Relaxed structures from a DFT study of trisilylamine adsorbed on θ-TaN(0001), with a full layer of NH in the places of the next N

They can include metastable forms and reference structures, such as a clean host or a free molecule. Learned potentials proposed many of the starting structures, and made any amorphous part.

A slab (H21N49Si3Ta48), relaxed in r2SCAN+rVV10 with the first 36 atoms held:
121
Lattice="10.1499 0 0 -5.0749 8.79 0 0 0 32" pbc="T T F"
Ta 0 0 5
Ta 5.075 0 5
Ta 2.537 1.465 5
Ta 7.612 1.465 5
Ta 0 2.93 5
Ta 5.075 2.93 5
Ta -2.537 4.395 5
Ta 2.537 4.395 5
Ta 0 5.86 5
Ta 5.075 5.86 5
Ta -2.537 7.325 5
Ta 2.537 7.325 5
N 3.383 0 6.44
N 8.458 0 6.44
N 0.846 1.465 6.44
N 5.921 1.465 6.44
N -1.692 2.93 6.44
N 3.383 2.93 6.44
N 0.846 4.395 6.44
N 5.921 4.395 6.44
N -1.692 5.86 6.44
N 3.383 5.86 6.44
N -4.229 7.325 6.44
N 0.846 7.325 6.44
Ta 0 0 7.88
Ta 5.075 0 7.88
Ta 2.537 1.465 7.88
Ta 7.612 1.465 7.88
Ta 0 2.93 7.88
Ta 5.075 2.93 7.88
Ta -2.537 4.395 7.88
Ta 2.537 4.395 7.88
Ta 0 5.86 7.88
Ta 5.075 5.86 7.88
Ta -2.537 7.325 7.88
Ta 2.537 7.325 7.88
N 3.383 -0.001 9.313
N 8.458 -0.001 9.313
N 0.845 1.464 9.313
N 5.92 1.464 9.313
N -1.692 2.929 9.313
N 3.383 2.929 9.312
N 0.845 4.395 9.313
N 5.921 4.395 9.313
N -1.692 5.859 9.313
N 3.383 5.86 9.313
N -4.229 7.325 9.313
N 0.846 7.324 9.313
Ta 2.536 1.463 10.769
Ta 7.611 1.463 10.77
Ta -0.001 2.929 10.77
Ta 5.074 2.928 10.769
Ta 2.537 4.394 10.769
Ta 7.612 4.394 10.771
Ta -0.001 5.859 10.771
Ta 5.075 5.859 10.77
Ta -2.538 7.323 10.771
Ta 2.537 7.323 10.77
Ta -0.001 8.788 10.77
Ta 5.074 8.789 10.77
N 3.382 -0.001 12.175
N 0.844 1.465 12.175
N 5.92 1.463 12.175
N 3.383 2.929 12.174
N 8.457 2.929 12.176
N 0.846 4.394 12.175
N 5.92 4.394 12.175
N -1.692 5.859 12.177
N 3.384 5.859 12.175
N -4.229 7.325 12.176
N 0.846 7.323 12.176
N 3.383 8.789 12.175
Ta 2.535 1.464 13.636
Ta 7.61 1.462 13.639
Ta -0.003 2.929 13.637
Ta 5.074 2.926 13.636
Ta 2.538 4.394 13.636
Ta 7.611 4.393 13.641
Ta -0.001 5.858 13.641
Ta 5.076 5.859 13.637
Ta -2.538 7.323 13.641
Ta 2.538 7.322 13.639
Ta -0.001 8.786 13.637
Ta 5.074 8.789 13.639
N 3.385 0.005 14.867
N 8.459 0.001 14.873
N 0.847 1.467 14.872
N 5.92 1.465 14.872
N -1.691 2.929 14.872
N 3.384 2.931 14.871
N 0.85 4.393 14.867
N 5.917 4.394 14.867
N -1.691 5.861 14.875
N 3.385 5.86 14.872
N -4.231 7.327 14.872
N 0.848 7.327 14.872
H 3.391 0.041 15.877
H 8.462 0.006 15.885
H 0.848 1.474 15.884
H 5.924 1.469 15.884
H -1.682 2.928 15.884
H 3.387 2.937 15.883
H 0.877 4.381 15.877
H 5.894 4.388 15.878
H -1.686 5.866 15.887
H 3.39 5.867 15.884
H 0.855 7.34 15.884
H 5.915 7.332 15.884
H 7.191 3.665 17.709
H 0.876 5.854 17.715
H -2.942 8.081 17.718
H -0.518 8.178 17.945
H -0.25 3.707 17.956
H 5.895 5.714 17.95
N -1.674 5.867 18.387
Si 7.024 4.915 18.491
Si -0.125 5.085 18.495
Si -1.771 7.6 18.492
H 6.704 4.544 19.895
H 0.353 4.995 19.901
H -1.923 8.061 19.898

A slab (H21N49Si3Ta48), relaxed in r2SCAN+rVV10 with the first 36 atoms held:
121
Lattice="10.1499 0 0 -5.0749 8.79 0 0 0 32" pbc="T T F"
Ta 0 0 5
Ta 5.075 0 5
Ta 2.537 1.465 5
Ta 7.612 1.465 5
Ta 0 2.93 5
Ta 5.075 2.93 5
Ta -2.537 4.395 5
Ta 2.537 4.395 5
Ta 0 5.86 5
Ta 5.075 5.86 5
Ta -2.537 7.325 5
Ta 2.537 7.325 5
N 3.383 0 6.44
N 8.458 0 6.44
N 0.846 1.465 6.44
N 5.921 1.465 6.44
N -1.692 2.93 6.44
N 3.383 2.93 6.44
N 0.846 4.395 6.44
N 5.921 4.395 6.44
N -1.692 5.86 6.44
N 3.383 5.86 6.44
N -4.229 7.325 6.44
N 0.846 7.325 6.44
Ta 0 0 7.88
Ta 5.075 0 7.88
Ta 2.537 1.465 7.88
Ta 7.612 1.465 7.88
Ta 0 2.93 7.88
Ta 5.075 2.93 7.88
Ta -2.537 4.395 7.88
Ta 2.537 4.395 7.88
Ta 0 5.86 7.88
Ta 5.075 5.86 7.88
Ta -2.537 7.325 7.88
Ta 2.537 7.325 7.88
N 3.383 -0.001 9.313
N 8.458 -0.001 9.313
N 0.845 1.465 9.313
N 5.92 1.464 9.313
N -1.692 2.929 9.313
N 3.383 2.929 9.313
N 0.845 4.394 9.313
N 5.921 4.394 9.313
N -1.692 5.859 9.313
N 3.383 5.859 9.313
N -4.229 7.324 9.313
N 0.845 7.324 9.313
Ta 2.536 1.464 10.77
Ta 7.611 1.463 10.77
Ta -0.001 2.929 10.771
Ta 5.074 2.928 10.77
Ta 2.537 4.394 10.77
Ta 7.612 4.393 10.771
Ta -0.001 5.858 10.771
Ta 5.074 5.859 10.77
Ta -2.538 7.324 10.77
Ta 2.536 7.323 10.77
Ta -0.001 8.788 10.77
Ta 5.074 8.789 10.77
N 3.382 -0.001 12.175
N 0.845 1.464 12.175
N 5.92 1.463 12.175
N 3.383 2.929 12.175
N 8.458 2.929 12.176
N 0.845 4.394 12.176
N 5.921 4.394 12.175
N -1.692 5.859 12.176
N 3.383 5.859 12.175
N 0.845 7.324 12.175
N 5.92 7.324 12.175
N 3.382 8.789 12.175
Ta 2.537 1.464 13.637
Ta 7.611 1.462 13.637
Ta -0.001 2.928 13.64
Ta 5.075 2.927 13.637
Ta 2.538 4.393 13.637
Ta 7.612 4.393 13.64
Ta -0.001 5.858 13.64
Ta 5.075 5.859 13.637
Ta -2.539 7.324 13.637
Ta 2.537 7.322 13.637
Ta -0.003 8.787 13.637
Ta 5.072 8.788 13.637
N 3.383 0.001 14.872
N 8.458 0 14.872
N 0.848 1.463 14.87
N 5.921 1.465 14.872
N 3.384 2.931 14.872
N 8.458 2.928 14.87
N 0.849 4.396 14.87
N 5.918 4.396 14.87
N -1.693 5.863 14.871
N 3.384 5.86 14.872
N -4.229 7.327 14.872
N 0.848 7.329 14.87
H 3.387 0.007 15.884
H 8.462 0.007 15.884
H 0.862 1.451 15.881
H 5.925 1.471 15.884
H 3.387 2.937 15.884
H 8.451 2.916 15.881
H 0.873 4.402 15.881
H 5.901 4.402 15.881
H -1.7 5.887 15.881
H 3.387 5.867 15.884
H -4.225 7.331 15.884
H 0.862 7.352 15.881
H 1.351 3.046 17.733
H 7.051 3.171 17.73
H -0.767 6.962 17.738
H -0.753 1.818 17.775
H -3.11 5.607 17.779
H 1.349 5.754 17.775
N -0.838 4.392 18.301
Si 0.042 2.896 18.415
Si 7.577 4.378 18.416
Si 0.018 5.901 18.417
H 0.296 2.509 19.828
H 7.115 4.347 19.829
H 0.228 6.313 19.83

A slab (H21N49Si3Ta48), relaxed in rev-vdW-DF2 with the first 36 atoms held:
121
Lattice="10.1844 0 0 -5.0922 8.8199 0 0 0 32.1088" pbc="T T F"
Ta 0 0 5.017
Ta 5.092 0 5.017
Ta 2.546 1.47 5.017
Ta 7.638 1.47 5.017
Ta 0 2.94 5.017
Ta 5.092 2.94 5.017
Ta -2.546 4.41 5.017
Ta 2.546 4.41 5.017
Ta 0 5.88 5.017
Ta 5.092 5.88 5.017
Ta -2.546 7.35 5.017
Ta 2.546 7.35 5.017
N 3.394 0 6.462
N 8.487 0 6.462
N 0.849 1.47 6.462
N 5.941 1.47 6.462
N -1.698 2.94 6.462
N 3.395 2.94 6.462
N 0.849 4.41 6.462
N 5.941 4.41 6.462
N -1.698 5.88 6.462
N 3.394 5.88 6.462
N -4.243 7.35 6.462
N 0.849 7.35 6.462
Ta 0 0 7.907
Ta 5.092 0 7.907
Ta 2.546 1.47 7.907
Ta 7.638 1.47 7.907
Ta 0 2.94 7.907
Ta 5.092 2.94 7.907
Ta -2.546 4.41 7.907
Ta 2.546 4.41 7.907
Ta 0 5.88 7.907
Ta 5.092 5.88 7.907
Ta -2.546 7.35 7.907
Ta 2.546 7.35 7.907
N 3.395 0 9.345
N 8.487 0 9.345
N 0.848 1.47 9.345
N 5.941 1.47 9.345
N -1.698 2.94 9.345
N 3.395 2.94 9.345
N 0.848 4.41 9.345
N 5.941 4.41 9.345
N -1.697 5.88 9.345
N 3.395 5.88 9.345
N -4.244 7.35 9.345
N 0.848 7.35 9.345
Ta 2.545 1.469 10.806
Ta 7.637 1.469 10.806
Ta -0.001 2.939 10.806
Ta 5.092 2.939 10.807
Ta 2.546 4.409 10.806
Ta 7.638 4.409 10.806
Ta -0.001 5.879 10.807
Ta 5.092 5.879 10.806
Ta -2.546 7.349 10.806
Ta 2.546 7.349 10.806
Ta -0.001 8.819 10.806
Ta 5.092 8.819 10.807
N 3.394 0.001 12.216
N 0.848 1.47 12.216
N 5.94 1.47 12.216
N 3.395 2.941 12.216
N 8.486 2.939 12.216
N 0.849 4.41 12.216
N 5.941 4.409 12.216
N -1.698 5.88 12.216
N 3.396 5.88 12.216
N 0.849 7.35 12.216
N -4.243 7.35 12.216
N 3.395 8.819 12.216
Ta 2.544 1.471 13.682
Ta 7.636 1.466 13.682
Ta -0.002 2.939 13.682
Ta 5.091 2.939 13.684
Ta 2.546 4.41 13.682
Ta 7.638 4.408 13.682
Ta -0.001 5.879 13.684
Ta 5.094 5.879 13.682
Ta -2.546 7.35 13.682
Ta 2.546 7.348 13.682
Ta -0.002 8.819 13.682
Ta 5.092 8.819 13.684
N 3.394 0.004 14.92
N 8.488 0 14.924
N 0.849 1.471 14.924
N 5.941 1.471 14.924
N 3.395 2.942 14.924
N 8.486 2.938 14.92
N 0.849 4.411 14.921
N 5.942 4.411 14.924
N -1.697 5.881 14.921
N 3.398 5.881 14.921
N -4.242 7.351 14.924
N 0.849 7.351 14.921
H 3.388 0.025 15.941
H 8.49 0.003 15.946
H 0.85 1.478 15.946
H 5.942 1.474 15.946
H 3.397 2.949 15.946
H 8.48 2.928 15.941
H 0.86 4.401 15.941
H 5.947 4.415 15.946
H -1.711 5.885 15.941
H 3.419 5.886 15.941
H -4.237 7.357 15.946
H 0.86 7.371 15.941
H -0.081 8.458 17.849
H -0.078 3.295 17.856
H -2.201 4.52 17.852
H 2.269 4.653 17.854
H 2.269 7.104 17.856
H -2.203 7.231 17.857
N -0.004 5.877 18.421
Si -0.878 4.363 18.527
Si 1.743 5.878 18.528
Si -0.878 7.391 18.527
H -1.117 3.954 19.947
H 2.216 5.876 19.948
H -1.111 7.803 19.946

A slab (H21N49Si3Ta48), relaxed in vdW-DF2 with the first 36 atoms held:
121
Lattice="10.427 0 0 -5.2135 9.03 0 0 0 32.8736" pbc="T T F"
Ta 0 0 5.137
Ta 5.214 0 5.137
Ta 2.606 1.505 5.137
Ta 7.82 1.505 5.137
Ta 0 3.01 5.137
Ta 5.214 3.01 5.137
Ta -2.606 4.515 5.137
Ta 2.606 4.515 5.137
Ta 0 6.02 5.137
Ta 5.213 6.02 5.137
Ta -2.606 7.525 5.137
Ta 2.606 7.525 5.137
N 3.475 0 6.616
N 8.689 0 6.616
N 0.869 1.505 6.616
N 6.083 1.505 6.616
N -1.738 3.01 6.616
N 3.475 3.01 6.616
N 0.869 4.515 6.616
N 6.083 4.515 6.616
N -1.738 6.02 6.616
N 3.475 6.02 6.616
N -4.345 7.525 6.616
N 0.869 7.525 6.616
Ta 0 0 8.095
Ta 5.214 0 8.095
Ta 2.606 1.505 8.095
Ta 7.82 1.505 8.095
Ta 0 3.01 8.095
Ta 5.214 3.01 8.095
Ta -2.606 4.515 8.095
Ta 2.606 4.515 8.095
Ta 0 6.02 8.095
Ta 5.213 6.02 8.095
Ta -2.606 7.525 8.095
Ta 2.606 7.525 8.095
N 3.475 0 9.566
N 8.689 -0.001 9.566
N 0.868 1.504 9.566
N 6.082 1.504 9.566
N -1.738 3.009 9.566
N 3.475 3.01 9.566
N 0.869 4.514 9.566
N 6.082 4.514 9.566
N -1.738 6.019 9.566
N 3.475 6.019 9.566
N -4.345 7.525 9.566
N 0.869 7.524 9.566
Ta 2.606 1.504 11.065
Ta 7.819 1.503 11.065
Ta -0.001 3.009 11.065
Ta 5.213 3.009 11.065
Ta 2.606 4.514 11.065
Ta 7.82 4.514 11.065
Ta -0.001 6.019 11.065
Ta 5.213 6.019 11.065
Ta -2.607 7.524 11.065
Ta 2.606 7.524 11.065
Ta -0.001 9.029 11.065
Ta 5.213 9.029 11.065
N 3.474 0.001 12.506
N 0.868 1.504 12.507
N 6.081 1.504 12.507
N 3.475 3.01 12.507
N 8.688 3.008 12.506
N 0.868 4.514 12.507
N 6.082 4.514 12.507
N -1.738 6.019 12.507
N 3.477 6.019 12.506
N -4.345 7.525 12.507
N 0.868 7.524 12.507
N 3.475 9.029 12.507
Ta 2.604 1.506 14.01
Ta 7.818 1.501 14.01
Ta -0.002 3.009 14.009
Ta 5.213 3.009 14.012
Ta 2.607 4.515 14.009
Ta 7.82 4.512 14.009
Ta -0.001 6.019 14.013
Ta 5.215 6.019 14.01
Ta -2.607 7.525 14.009
Ta 2.606 7.522 14.009
Ta -0.002 9.028 14.009
Ta 5.213 9.029 14.012
N 3.474 0.004 15.258
N 8.689 0 15.262
N 0.869 1.507 15.262
N 6.082 1.505 15.262
N 3.475 3.012 15.262
N 8.688 3.008 15.258
N 0.87 4.514 15.258
N 6.084 4.516 15.262
N -1.739 6.021 15.258
N 3.479 6.021 15.258
N -4.343 7.526 15.262
N 0.87 7.527 15.258
H 3.469 0.02 16.274
H 8.689 0 16.279
H 0.869 1.513 16.279
H 6.082 1.504 16.279
H 3.475 3.018 16.279
H 8.682 2.998 16.274
H 0.884 4.496 16.273
H 6.09 4.519 16.279
H -1.762 6.023 16.273
H 3.496 6.024 16.274
H -4.338 7.529 16.279
H 0.884 7.553 16.273
H -0.095 3.423 18.309
H -2.201 4.635 18.282
H 2.27 4.801 18.285
H 2.267 7.23 18.309
H -2.211 7.373 18.305
H -0.108 8.591 18.287
N -0.014 6.009 18.87
Si -0.894 4.484 18.964
Si 1.747 6.008 18.965
Si -0.894 7.534 18.964
H -1.148 4.076 20.369
H 2.227 5.994 20.37
H -1.126 7.955 20.369
